Relaxed surfaces of Fe6Ni2N (P4/mmm)

Miller indices refer to the conventional cell with roughly a = 3.7 Å, c = 7.3 Å. A slab's termination, or an adsorbate's site, needn't be the most stable one. Unless it was free, the lattice is the bulk crystal's, which may come from another functional.

A (001) slab (12 Fe, 2 N and 4 Ni atoms, net moment 0.2 μB), relaxed in r2SCAN with the first 9 atoms held:
18
Lattice="3.6428 0 0 0 3.6428 0 0 0 27.5355" pbc="T T F"
Fe 1.821 0 10.899
Fe 0 1.821 10.899
Fe 0 0 12.786
Fe 1.821 1.821 12.808
Ni 1.821 0 14.728
Ni 0 1.821 14.728
N 1.821 1.821 14.728
Fe 1.821 1.821 16.648
Fe 0 0 16.67
N 1.821 1.821 7.011
Ni 1.821 0 7.154
Ni 0 1.821 7.154
Fe 0 0 9
Fe 1.821 1.821 8.997
Fe 1.821 0 18.554
Fe 0 1.821 18.554
Fe 0 0 20.377
Fe 1.821 1.821 20.353
